Relaxed structures from a DFT study of the aqueous cleavage of the Si-Si bond of SiH2(SiH3)-SiH3 (a cluster model of silicon) by H3PO4; 3 further explicit waters

They can include metastable forms and fragments. Learned potentials proposed many of the starting structures.

The reactants' complex (17 H, 7 O, 1 P and 3 Si atoms, singlet), relaxed in B3LYP-D4 in a continuum of water:
28
pbc="F F F"
Si 0.268 -2.506 -0.868
Si -2.018 -2.217 -0.417
Si -2.384 -1.763 1.862
O -0.207 3.014 -0.732
P -1.04 1.693 -0.953
O -1.062 0.912 0.419
O -2.418 1.984 -1.397
O -0.27 0.815 -2.004
O 2.208 2.543 0.21
O 1.178 0.612 1.826
O 2.316 0.833 -1.93
H 0.546 -2.476 -2.328
H 1.096 -1.468 -0.207
H 0.699 -3.832 -0.345
H -2.717 -3.483 -0.777
H -2.594 -1.142 -1.264
H -1.142 -1.296 2.527
H -2.828 -3.002 2.559
H -3.439 -0.733 2.044
H 0.729 2.904 -0.373
H -0.199 0.784 0.913
H 0.749 0.794 -1.959
H 2.002 1.922 0.948
H 2.78 3.239 0.568
H 1.566 -0.272 1.72
H 1.026 0.714 2.78
H 2.484 1.45 -1.179
H 2.669 -0.023 -1.641

The products' complex (17 H, 7 O, 1 P and 3 Si atoms, singlet), relaxed in B3LYP-D4 in a continuum of water:
28
pbc="F F F"
Si 0.854 2.038 -2.628
Si -0.517 3.094 -1.039
Si 2.698 0.664 1.534
O 0.107 -0.132 -0.27
P -1.179 0.501 0.375
O -2.393 0.181 -0.57
O -1.395 0.125 1.795
O -0.96 2.038 0.205
O -2.522 -2.349 -1.095
O 0.004 -2.721 -0.015
O -0.438 -2.33 2.605
H 0.147 0.898 -3.262
H 2.125 1.576 -2.022
H 1.159 3.053 -3.674
H -1.774 3.588 -1.65
H 0.172 4.211 -0.356
H 3.144 -0.054 0.317
H 1.963 1.895 1.162
H 3.895 1.043 2.331
H -1.65 -2.653 -0.747
H -2.516 -0.813 -0.776
H 0.38 -2.188 3.107
H 0.156 -1.143 -0.227
H -3.188 -2.827 -0.577
H -0.071 -2.749 0.978
H 0.735 -3.306 -0.265
H 1.837 -0.216 2.358
H -0.774 -1.423 2.405
